Relaxed structures from a DFT study of a Ge dangling bond (backed by three Ge) near the interface of GeO2 on Ge(001)

They can include metastable forms and reference structures, such as a clean host or a free molecule. Learned potentials proposed many of the starting structures, and made any amorphous part.

A reaction's end (Ge124H7O63, charge +1), relaxed in r2SCAN:
194
Lattice="11.3532 0 0 0 11.3532 0 0.4811 -0.3806 28.5721" pbc="T T T"
O 5.043 4.768 0.118
H 4.329 9.292 0.075
O 5.667 0.77 0.461
H 4.887 1.375 0.622
O 8.56 8.208 0.779
O 3.491 2.513 0.908
H 11.162 5.439 1.019
Ge 2.013 7.409 1.274
Ge 9.753 9.442 1.305
Ge 7.266 1.446 1.392
Ge 2.014 1.582 1.462
Ge 4.323 4.002 1.544
Ge 10.215 4.354 1.527
Ge 3.857 9.119 1.502
Ge 7.467 7.079 1.683
Ge 2.906 5.588 2.728
Ge 0.189 8.371 2.665
Ge 3.036 11.105 2.748
Ge 8.584 11.135 2.659
Ge 0.222 2.745 2.75
Ge 5.935 2.821 2.932
Ge 5.735 8.31 2.866
Ge 8.775 5.572 3.041
Ge 10.084 1.243 4.069
Ge 4.483 1.223 4.18
Ge 1.556 4.174 4.227
Ge 1.512 9.824 4.185
Ge 7.166 9.823 4.195
Ge 4.392 6.849 4.266
Ge 10.228 7.029 4.289
Ge 7.32 4.17 4.381
Ge 3.028 2.702 5.558
Ge 8.747 2.657 5.629
Ge 2.967 8.369 5.592
Ge 8.681 8.438 5.586
Ge 0.108 11.23 5.598
Ge 5.818 5.526 5.735
Ge 0.208 5.567 5.712
Ge 5.852 11.231 5.682
Ge 1.567 1.31 6.98
Ge 7.273 7.013 7.03
Ge 4.399 9.788 7.028
Ge 7.297 1.285 7.072
Ge 4.405 4.078 7.088
Ge 10.12 4.117 7.061
Ge 1.615 6.978 7.103
Ge 10.067 9.828 7.061
Ge 8.672 5.562 8.424
Ge 2.976 11.235 8.403
Ge 0.194 2.712 8.464
Ge 5.859 2.69 8.479
Ge 3.019 5.54 8.507
Ge 0.15 8.393 8.464
Ge 5.845 8.402 8.462
Ge 8.683 11.233 8.513
Ge 1.59 9.819 9.848
Ge 4.396 1.275 9.854
Ge 10.13 1.303 9.9
Ge 1.587 4.119 9.916
Ge 7.268 4.16 9.855
Ge 4.456 6.971 9.899
Ge 10.076 6.962 9.873
Ge 7.242 9.815 9.914
Ge 0.202 -0.141 11.29
Ge 5.776 -0.13 11.297
Ge 3.027 2.698 11.317
Ge 8.707 2.775 11.259
Ge 5.856 5.535 11.31
Ge 11.497 5.551 11.292
Ge 3.022 8.424 11.272
Ge 8.667 8.378 11.31
Ge 7.2 1.385 12.584
Ge 1.588 6.996 12.645
Ge 1.632 1.241 12.731
Ge 4.428 4.14 12.748
Ge 7.24 6.96 12.738
Ge 10.132 9.796 12.692
Ge 10.105 4.149 12.754
Ge 4.384 9.821 12.783
Ge 8.626 -0.046 13.888
Ge 11.574 2.674 14.089
Ge 2.968 5.593 14.088
Ge 11.587 8.374 14.135
Ge 5.855 2.715 14.159
Ge 8.685 5.595 14.169
Ge 5.784 8.356 14.158
Ge 2.996 -0.129 14.289
Ge 7.319 9.85 15.316
Ge 10.065 1.235 15.369
Ge 1.631 4.11 15.492
Ge 7.264 4.165 15.575
Ge 4.271 7.009 15.626
Ge 10.186 6.953 15.573
Ge 4.525 1.257 15.667
Ge 1.559 9.762 15.737
Ge 9.169 8.934 16.577
Ge 10.889 10.755 16.722
Ge 8.956 2.877 16.776
Ge 3.335 3.033 16.923
Ge 11.364 5.255 16.898
Ge 5.641 5.454 16.892
Ge 6.04 11.121 16.903
O 10.116 4.077 17.325
Ge 2.956 8.389 17.295
O 4.495 4.245 17.534
H 6.928 0.613 17.814
H 0.601 5.623 18.238
O 6.369 6.458 18.176
O 8.408 8.82 18.188
O 10.798 0.153 18.344
O 8.463 2.162 18.326
O 2.498 2.486 18.39
Ge 4.71 9.723 18.389
O 2.107 7.42 18.598
O 3.96 -0.254 19.229
O 10.684 7.484 19.351
O 6.733 3.925 19.542
Ge 6.359 7.233 19.748
Ge 9.203 8.392 19.681
O 5.515 8.763 19.659
O 1.114 9.733 19.68
Ge 8.243 3.045 19.806
Ge 0.964 7.996 19.809
Ge 11.079 10.785 19.899
Ge 2.596 2.982 20.059
O 9.62 4.04 20.184
O 3.831 4.191 20.287
O 1.116 3.786 20.488
O 7.96 7.463 20.463
O 9.726 9.842 20.525
Ge 5.496 4.431 20.698
Ge 3.962 0.241 20.889
O 11.51 0.733 20.944
O 5.628 6.155 20.935
O 2.865 1.579 21.063
O 8.03 1.921 21.127
Ge 10.943 3.909 21.315
O 5.589 0.683 21.36
O 1.245 7.586 21.49
O 3.48 10.235 21.869
Ge 6.563 1.935 22.075
O 10.871 5.424 22.141
O 5.867 3.54 22.163
Ge 11.23 1.094 22.625
O 10.667 2.741 22.58
O 5.693 8.446 22.619
Ge 0.418 6.742 22.792
O 10.063 -0.033 23.218
Ge 4.394 9.52 23.159
O 3.403 2.851 23.583
O 10.453 7.582 23.644
O 1.273 0.983 23.679
O 6.996 1.548 23.71
O 7.699 6.467 23.76
Ge 6.113 7.224 23.825
O 1.696 6.272 23.904
H 3.9 3.585 23.966
O 4.676 6.182 24.002
O 3.211 8.657 24.112
O 5 10.837 24.149
Ge 6.558 0.11 24.571
Ge 2.09 2.255 24.554
Ge 9.244 6.758 24.638
Ge 3.174 6.968 24.557
O 7.913 10.36 24.603
Ge 9.516 -0.269 24.863
O 0.984 3.568 24.856
O 10.021 5.268 25.14
O 6.03 8.274 25.251
O 10.435 9.786 25.565
H 9.494 0.992 25.701
O 2.793 1.538 25.994
Ge 11.239 4.321 25.965
O 8.745 7.648 26.089
O 6.391 0.679 26.235
O 3.079 6.751 26.295
O 1.657 10.204 26.474
Ge 7.105 8.022 26.589
O 10.393 3.004 26.781
O 11.78 7.729 26.912
Ge 11.488 9.444 26.883
Ge 2.593 0.184 27.049
O 0.866 5.102 27.201
Ge 1.72 6.637 27.418
O 6.388 6.641 27.369
Ge 5.863 10.901 27.418
O 4.135 10.795 27.488
O 8.133 4.359 27.637
O 6.897 9.497 27.57
Ge 9.382 3.249 28.202
O 10.794 9.917 28.425
O 1.779 0.731 28.496
Ge 6.968 5.392 28.465
O 8.612 1.675 28.556

A reaction's end (Ge124H7O63, charge +1), relaxed in r2SCAN:
194
Lattice="11.3532 0 0 0 11.3532 0 0.4811 -0.3806 28.5721" pbc="T T T"
O 4.981 4.866 0.074
O 5.845 0.498 0.643
O 3.139 2.853 0.795
O 8.569 8.23 0.77
H 11.121 5.483 1.02
Ge 1.933 7.423 1.211
Ge 7.229 1.38 1.339
Ge 9.731 9.498 1.28
Ge 1.917 1.725 1.441
Ge 4.262 4.06 1.478
Ge 10.157 4.408 1.516
Ge 7.434 7.116 1.614
Ge 3.714 9.276 1.585
Ge 0.16 8.425 2.629
Ge 2.928 5.678 2.708
Ge 8.629 11.226 2.657
Ge 3.007 -0.026 2.779
Ge 0.152 2.821 2.759
Ge 5.906 2.833 2.807
Ge 5.744 8.442 2.77
Ge 8.718 5.631 3.022
Ge 10.081 1.304 4.09
Ge 1.509 9.882 4.147
Ge 4.509 1.333 4.191
Ge 1.546 4.252 4.184
Ge 4.368 6.987 4.221
Ge 7.191 9.911 4.155
Ge 7.248 4.2 4.306
Ge 10.2 7.077 4.258
Ge 3.013 2.79 5.542
Ge 0.118 -0.05 5.595
Ge 8.701 2.723 5.597
Ge 2.955 8.458 5.588
Ge 8.668 8.493 5.56
Ge 5.857 -0.062 5.661
Ge 0.191 5.623 5.682
Ge 5.807 5.614 5.673
Ge 1.576 1.375 6.97
Ge 10.095 4.172 7.027
Ge 7.265 7.068 7.004
Ge 4.398 9.861 7.018
Ge 10.063 9.884 7.038
Ge 7.288 1.347 7.062
Ge 4.393 4.172 7.056
Ge 1.597 7.038 7.077
Ge 2.978 -0.053 8.4
Ge 0.173 2.767 8.44
Ge 8.661 5.616 8.405
Ge 11.49 8.448 8.448
Ge 5.836 8.453 8.442
Ge 8.679 -0.063 8.497
Ge 5.842 2.763 8.451
Ge 3.002 5.607 8.49
Ge 4.393 1.341 9.844
Ge 7.26 4.211 9.841
Ge 1.585 9.872 9.832
Ge 10.126 1.353 9.888
Ge 1.574 4.172 9.895
Ge 4.449 7.023 9.887
Ge 10.067 7.011 9.859
Ge 7.238 9.862 9.896
Ge 8.699 2.821 11.247
Ge 0.194 -0.095 11.281
Ge 5.774 -0.079 11.278
Ge 3.012 2.75 11.305
Ge 5.845 5.58 11.3
Ge 11.486 5.598 11.282
Ge 8.658 8.421 11.3
Ge 3.012 8.47 11.261
Ge 7.201 1.423 12.575
Ge 1.585 7.035 12.642
Ge 1.623 1.288 12.722
Ge 4.419 4.18 12.743
Ge 10.098 4.189 12.748
Ge 7.235 6.997 12.731
Ge 10.127 9.835 12.684
Ge 4.381 9.866 12.768
Ge 8.624 -0.009 13.886
Ge 5.849 2.745 14.148
Ge 11.563 2.711 14.089
Ge 2.96 5.626 14.093
Ge 5.78 8.394 14.147
Ge 11.578 8.409 14.132
Ge 8.675 5.626 14.171
Ge 2.988 -0.088 14.275
Ge 7.316 9.884 15.312
Ge 10.059 1.267 15.375
Ge 1.623 4.137 15.504
Ge 7.256 4.183 15.575
Ge 4.275 7.041 15.621
Ge 10.18 6.983 15.576
Ge 4.524 1.281 15.658
Ge 1.554 9.804 15.728
Ge 9.163 8.965 16.579
Ge 10.885 10.789 16.735
Ge 8.937 2.889 16.797
Ge 6.028 -0.215 16.907
Ge 3.336 3.048 16.924
Ge 11.346 5.275 16.91
Ge 5.635 5.472 16.893
O 10.091 4.102 17.329
Ge 2.955 8.426 17.274
O 4.479 4.276 17.536
H 6.913 0.637 17.812
O 6.397 6.418 18.195
O 8.393 8.848 18.186
O 8.456 2.135 18.335
H 0.577 5.635 18.254
O 10.795 0.18 18.36
O 2.541 2.454 18.392
Ge 4.717 9.72 18.398
O 2.086 7.454 18.555
O 10.678 7.521 19.322
O 3.978 11.081 19.262
O 6.745 3.866 19.585
Ge 9.191 8.41 19.675
O 5.497 8.72 19.652
O 1.107 9.766 19.688
Ge 8.246 2.973 19.846
Ge 6.36 7.201 19.763
Ge 0.96 8.026 19.782
Ge 11.065 10.805 19.917
Ge 2.621 2.94 20.067
O 9.648 3.942 20.183
O 3.864 4.134 20.326
O 1.141 3.762 20.453
O 7.964 7.464 20.459
O 9.712 9.854 20.53
Ge 5.524 4.378 20.75
Ge 3.971 0.209 20.927
O 11.463 0.745 20.986
O 5.663 6.109 20.959
O 2.848 1.532 21.075
O 8.044 1.877 21.195
Ge 10.98 3.881 21.301
O 5.595 0.669 21.381
O 1.27 7.595 21.448
O 3.5 10.194 21.897
O 10.874 5.443 22.03
Ge 6.576 1.882 22.154
O 5.894 3.498 22.223
O 10.78 2.783 22.641
O 5.71 8.38 22.576
Ge 11.211 1.095 22.677
Ge 0.456 6.71 22.73
Ge 4.428 9.452 23.166
O 9.944 0.077 23.26
O 10.517 7.541 23.621
O 1.232 0.872 23.746
O 3.464 2.625 23.678
O 7.756 6.404 23.721
O 6.975 1.474 23.793
O 1.753 6.162 23.779
Ge 6.162 7.156 23.776
O 4.731 6.105 23.972
H 3.957 3.365 24.053
O 3.241 8.564 24.099
O 5.02 10.758 24.17
Ge 3.203 6.862 24.486
Ge 9.307 6.697 24.596
Ge 6.542 0.045 24.688
Ge 2.132 2.067 24.65
O 7.936 10.332 24.748
Ge 9.529 -0.252 24.93
O 1.11 3.445 24.985
O 10.102 5.201 25.078
O 6.091 8.236 25.174
O 10.645 9.871 25.465
H 9.501 0.964 25.829
O 2.853 1.262 26.038
Ge 11.267 4.234 25.966
O 8.832 7.657 26.008
O 3.024 6.584 26.21
O 6.308 0.6 26.342
Ge 7.178 8.001 26.504
O 1.819 9.918 26.703
O 10.379 2.95 26.777
O 11.705 7.637 26.842
Ge 11.515 9.371 26.862
Ge 2.688 -0.016 27.193
O 0.826 5.043 27.238
O 6.49 6.538 27.171
Ge 1.676 6.584 27.344
O 8.112 4.293 27.644
O 6.926 9.363 27.586
Ge 5.969 10.85 27.632
H 4.654 7.719 27.723
H 4.323 8.387 27.659
O 4.217 10.617 27.753
Ge 9.372 3.198 28.201
O 10.728 9.888 28.343
Ge 6.963 5.387 28.397
O 1.766 0.599 28.55
O 8.624 1.628 28.527

A reaction's end (Ge124H7O63, charge +1), relaxed in HSE06:
194
Lattice="11.3532 0 0 0 11.3532 0 0.4811 -0.3806 28.5721" pbc="T T T"
O 1.551 0.681 0.126
O 5.002 4.783 0.133
H 4.185 9.543 0.078
O 5.718 0.566 0.537
O 8.573 8.213 0.802
O 3.133 2.794 0.856
H 11.137 5.404 1.007
Ge 7.153 1.354 1.349
Ge 2.011 7.445 1.297
Ge 9.74 9.464 1.33
Ge 4.242 4.016 1.532
Ge 10.168 4.347 1.537
Ge 3.818 9.224 1.524
Ge 2.014 1.613 1.571
Ge 7.446 7.096 1.664
Ge 0.174 8.397 2.677
Ge 8.565 11.172 2.666
Ge 0.152 2.733 2.764
Ge 2.917 5.638 2.754
Ge 5.72 8.357 2.836
Ge 5.865 2.777 2.865
Ge 3.051 11.17 2.867
Ge 8.732 5.583 3.041
Ge 10.043 1.249 4.1
Ge 1.534 4.185 4.201
Ge 7.164 9.84 4.191
Ge 1.482 9.851 4.213
Ge 4.5 1.253 4.254
Ge 7.245 4.156 4.328
Ge 4.378 6.914 4.271
Ge 10.207 7.034 4.284
Ge 3.003 2.73 5.569
Ge 8.693 2.679 5.617
Ge 2.947 8.403 5.609
Ge 8.663 8.444 5.584
Ge 11.428 11.249 5.622
Ge 5.796 5.546 5.71
Ge 0.191 5.57 5.701
Ge 5.866 11.234 5.713
Ge 1.548 1.327 6.986
Ge 10.088 4.129 7.045
Ge 7.256 7.017 7.022
Ge 4.385 9.808 7.043
Ge 7.289 1.303 7.094
Ge 4.384 4.109 7.084
Ge 1.595 6.987 7.097
Ge 10.04 9.836 7.07
Ge 2.961 -0.096 8.411
Ge 8.656 5.576 8.421
Ge 8.671 -0.107 8.528
Ge 0.166 2.727 8.457
Ge 5.836 2.712 8.476
Ge 3 5.558 8.508
Ge 5.83 8.408 8.459
Ge 11.485 8.403 8.461
Ge 1.574 9.83 9.845
Ge 4.379 1.297 9.857
Ge 10.12 1.316 9.905
Ge 1.565 4.133 9.909
Ge 7.252 4.175 9.853
Ge 4.44 6.983 9.899
Ge 10.06 6.975 9.872
Ge 7.224 9.824 9.913
Ge 5.761 -0.116 11.291
Ge 11.541 -0.131 11.292
Ge 3.006 2.715 11.316
Ge 8.695 2.789 11.256
Ge 5.84 5.548 11.309
Ge 11.483 5.564 11.289
Ge 3.01 8.437 11.267
Ge 8.653 8.391 11.309
Ge 7.191 1.396 12.576
Ge 1.58 7.006 12.64
Ge 1.618 1.251 12.727
Ge 4.41 4.153 12.746
Ge 7.228 6.971 12.733
Ge 10.117 9.808 12.695
Ge 10.094 4.161 12.75
Ge 4.372 9.834 12.775
Ge 8.611 -0.031 13.893
Ge 5.844 2.723 14.144
Ge 11.563 2.686 14.084
Ge 2.957 5.608 14.093
Ge 5.777 8.373 14.149
Ge 11.578 8.383 14.125
Ge 8.672 5.605 14.161
Ge 2.983 -0.121 14.278
Ge 7.3 9.869 15.322
Ge 10.053 1.253 15.368
Ge 1.615 4.121 15.495
Ge 4.512 1.265 15.645
Ge 7.252 4.171 15.56
Ge 4.274 7.029 15.619
Ge 10.173 6.968 15.56
Ge 1.551 9.768 15.721
Ge 9.167 8.956 16.561
Ge 10.893 10.774 16.71
Ge 8.935 2.887 16.777
Ge 6.008 -0.216 16.912
Ge 3.336 3.038 16.902
Ge 11.336 5.263 16.888
Ge 5.639 5.465 16.879
O 10.079 4.101 17.311
Ge 2.949 8.395 17.277
O 4.499 4.247 17.495
H 6.898 0.634 17.818
H 0.579 5.621 18.228
O 6.381 6.422 18.188
O 8.428 8.829 18.177
O 10.861 0.149 18.344
O 8.448 2.17 18.328
O 2.569 2.456 18.392
Ge 4.685 9.732 18.406
O 2.103 7.381 18.543
O 10.676 7.465 19.339
O 3.959 11.066 19.324
O 6.746 3.925 19.573
O 5.509 8.739 19.628
O 1.144 9.665 19.626
Ge 6.378 7.234 19.733
Ge 9.219 8.404 19.662
Ge 8.245 3.035 19.814
Ge 0.969 7.938 19.761
Ge 11.155 10.754 19.877
Ge 2.646 2.998 20.038
O 9.638 3.995 20.201
O 3.847 4.239 20.262
O 1.133 3.743 20.443
O 7.969 7.497 20.446
O 9.78 9.844 20.49
Ge 5.505 4.449 20.702
O 5.675 6.165 20.945
Ge 3.991 0.255 20.957
O 0.352 0.628 20.953
O 2.99 1.662 21.103
O 8.011 1.927 21.143
Ge 10.98 3.853 21.297
O 1.241 7.527 21.439
O 5.615 0.63 21.48
O 3.484 10.327 22.025
Ge 6.561 1.947 22.103
O 5.834 3.529 22.153
O 10.935 5.336 22.168
O 10.731 2.64 22.518
Ge 11.377 1.033 22.607
O 5.68 8.477 22.63
Ge 0.441 6.701 22.76
O 10.258 -0.139 23.195
Ge 4.416 9.533 23.241
O 10.46 7.512 23.602
O 1.387 1.011 23.704
O 7.699 6.437 23.689
O 6.956 1.591 23.753
O 3.516 2.824 23.837
Ge 6.122 7.2 23.774
O 1.734 6.29 23.866
O 4.676 6.184 23.968
H 3.93 3.627 24.165
O 3.26 8.662 24.207
O 5.057 10.771 24.362
O 7.983 10.381 24.453
Ge 6.651 0.127 24.605
Ge 9.242 6.691 24.578
Ge 3.189 6.953 24.572
Ge 2.085 2.293 24.651
Ge 9.596 -0.312 24.795
O 0.946 3.577 24.861
O 9.994 5.21 25.12
O 6.075 8.22 25.209
H 9.565 0.978 25.592
O 10.411 9.743 25.601
H 4.44 10.689 25.924
Ge 11.199 4.301 25.994
O 8.755 7.572 26.023
O 2.582 1.614 26.2
O 6.63 0.622 26.29
O 3.074 6.685 26.293
O 1.633 10.208 26.433
Ge 7.13 7.925 26.545
O 10.373 2.985 26.814
O 0.476 7.719 26.909
Ge 11.483 9.409 26.898
O 4.303 10.799 26.914
Ge 2.546 0.149 27.084
O 0.836 5.097 27.203
O 6.396 6.556 27.302
Ge 1.731 6.602 27.441
O 6.963 9.376 27.528
Ge 6.119 10.892 27.527
O 8.099 4.302 27.678
Ge 9.338 3.187 28.231
O 10.816 9.896 28.433
Ge 6.94 5.361 28.466
O 8.577 1.624 28.568

A reaction's end (Ge124H7O63, charge +1), relaxed in HSE06:
194
Lattice="11.3532 0 0 0 11.3532 0 0.4811 -0.3806 28.5721" pbc="T T T"
O 4.976 4.887 0.122
O 5.845 0.501 0.627
O 3.14 2.854 0.83
O 8.565 8.246 0.805
H 11.136 5.476 1.027
Ge 7.219 1.367 1.346
Ge 1.91 7.378 1.253
Ge 9.735 9.498 1.312
Ge 1.915 1.722 1.442
Ge 4.262 4.054 1.504
Ge 10.162 4.405 1.524
Ge 7.448 7.109 1.627
Ge 3.696 9.201 1.663
Ge 2.924 5.654 2.745
Ge 0.149 8.411 2.66
Ge 8.617 11.218 2.674
Ge 0.147 2.806 2.767
Ge 5.904 2.816 2.82
Ge 5.755 8.403 2.811
Ge 3 11.31 2.775
Ge 8.723 5.62 3.036
Ge 10.073 1.293 4.1
Ge 4.502 1.317 4.196
Ge 1.534 4.231 4.205
Ge 1.507 9.869 4.159
Ge 7.185 9.9 4.174
Ge 7.246 4.188 4.315
Ge 4.365 6.965 4.252
Ge 10.194 7.065 4.282
Ge 0.113 -0.064 5.601
Ge 8.699 2.713 5.605
Ge 3.009 2.77 5.55
Ge 2.95 8.445 5.602
Ge 8.661 8.482 5.575
Ge 5.848 -0.074 5.672
Ge 0.185 5.609 5.698
Ge 5.806 5.593 5.691
Ge 1.571 1.361 6.978
Ge 10.089 4.159 7.039
Ge 7.261 7.055 7.014
Ge 4.394 9.849 7.028
Ge 10.059 9.872 7.046
Ge 7.283 1.336 7.068
Ge 4.388 4.152 7.065
Ge 1.593 7.025 7.088
Ge 2.971 -0.065 8.406
Ge 0.17 2.753 8.445
Ge 8.657 5.605 8.414
Ge 5.832 8.441 8.448
Ge 8.674 -0.075 8.501
Ge 5.838 2.748 8.458
Ge 2.999 5.592 8.495
Ge 11.485 8.436 8.454
Ge 4.388 1.329 9.848
Ge 7.255 4.201 9.844
Ge 1.579 9.86 9.835
Ge 10.121 1.342 9.89
Ge 1.57 4.159 9.897
Ge 4.444 7.012 9.888
Ge 10.062 7.002 9.864
Ge 7.234 9.851 9.899
Ge 8.696 2.811 11.246
Ge 5.769 -0.091 11.279
Ge 11.542 -0.106 11.28
Ge 3.008 2.74 11.307
Ge 5.839 5.57 11.299
Ge 11.484 5.587 11.281
Ge 8.654 8.414 11.303
Ge 3.01 8.46 11.258
Ge 7.197 1.414 12.57
Ge 1.584 7.026 12.634
Ge 1.619 1.274 12.719
Ge 4.414 4.171 12.741
Ge 10.095 4.179 12.743
Ge 7.228 6.989 12.727
Ge 10.124 9.828 12.686
Ge 4.375 9.856 12.766
Ge 8.62 -0.014 13.884
Ge 5.845 2.734 14.138
Ge 11.561 2.702 14.081
Ge 2.956 5.62 14.088
Ge 5.774 8.385 14.142
Ge 11.58 8.402 14.12
Ge 8.67 5.617 14.158
Ge 2.983 -0.1 14.27
Ge 7.31 9.878 15.305
Ge 10.055 1.266 15.371
Ge 1.618 4.129 15.492
Ge 4.517 1.274 15.644
Ge 7.252 4.175 15.559
Ge 4.27 7.037 15.615
Ge 10.178 6.977 15.551
Ge 1.551 9.79 15.719
Ge 9.167 8.959 16.555
Ge 10.885 10.781 16.718
Ge 8.934 2.892 16.789
Ge 6.021 -0.217 16.898
Ge 3.331 3.04 16.907
Ge 11.339 5.274 16.887
Ge 5.633 5.463 16.874
O 10.078 4.114 17.302
Ge 2.951 8.417 17.27
O 4.483 4.26 17.497
H 6.91 0.639 17.798
H 0.581 5.647 18.223
O 6.395 6.4 18.175
O 8.419 8.819 18.163
O 10.815 0.148 18.349
O 8.45 2.153 18.327
O 2.549 2.453 18.379
Ge 4.711 9.72 18.389
O 2.087 7.442 18.547
O 10.683 7.497 19.33
O 3.99 11.069 19.272
O 6.756 3.881 19.589
O 5.51 8.706 19.608
Ge 6.365 7.192 19.732
Ge 9.199 8.389 19.656
O 1.104 9.727 19.681
Ge 8.251 2.987 19.837
Ge 0.963 7.995 19.779
Ge 11.078 10.778 19.903
Ge 2.628 2.939 20.049
O 9.655 3.942 20.186
O 3.872 4.127 20.295
O 1.141 3.738 20.44
O 7.963 7.453 20.427
O 9.718 9.835 20.497
Ge 5.522 4.388 20.732
Ge 3.987 0.215 20.926
O 5.652 6.114 20.924
O 11.504 0.691 20.984
O 2.878 1.544 21.059
O 8.037 1.894 21.179
Ge 10.989 3.864 21.294
O 5.6 0.687 21.385
O 1.256 7.563 21.444
O 3.526 10.213 21.91
Ge 6.58 1.902 22.142
O 10.913 5.399 22.07
O 5.892 3.51 22.199
O 10.774 2.737 22.6
O 5.701 8.378 22.591
Ge 11.247 1.067 22.661
Ge 0.454 6.702 22.742
Ge 4.443 9.468 23.179
O 10.017 0.024 23.264
O 10.494 7.514 23.614
O 1.27 0.903 23.727
O 3.449 2.708 23.69
O 7.736 6.399 23.724
O 6.975 1.506 23.78
O 1.746 6.212 23.818
Ge 6.148 7.154 23.781
O 4.711 6.123 23.993
H 3.945 3.435 24.076
O 3.26 8.589 24.113
O 5.054 10.767 24.17
Ge 3.201 6.897 24.516
Ge 2.13 2.11 24.644
Ge 9.283 6.687 24.593
Ge 6.558 0.085 24.684
O 7.944 10.375 24.73
Ge 9.548 -0.255 24.923
O 1.062 3.444 24.98
O 10.079 5.208 25.105
O 6.088 8.223 25.176
O 10.586 9.845 25.538
H 9.544 0.989 25.785
O 2.844 1.323 26.037
Ge 11.249 4.244 25.975
O 8.798 7.629 26.006
O 3.028 6.655 26.245
O 6.328 0.626 26.336
Ge 7.163 8.005 26.51
O 1.79 9.999 26.66
O 10.366 2.974 26.8
O 11.733 7.677 26.93
Ge 11.523 9.402 26.904
Ge 2.691 0.032 27.17
O 0.833 5.061 27.219
O 6.466 6.577 27.232
Ge 1.683 6.59 27.371
O 6.911 9.39 27.551
Ge 5.962 10.876 27.613
O 8.088 4.29 27.675
O 4.214 10.657 27.699
H 4.327 8.455 27.824
H 4.692 7.805 27.929
Ge 9.357 3.205 28.217
Ge 6.952 5.395 28.416
O 10.776 9.903 28.405
O 1.781 0.627 28.538
O 8.631 1.638 28.566
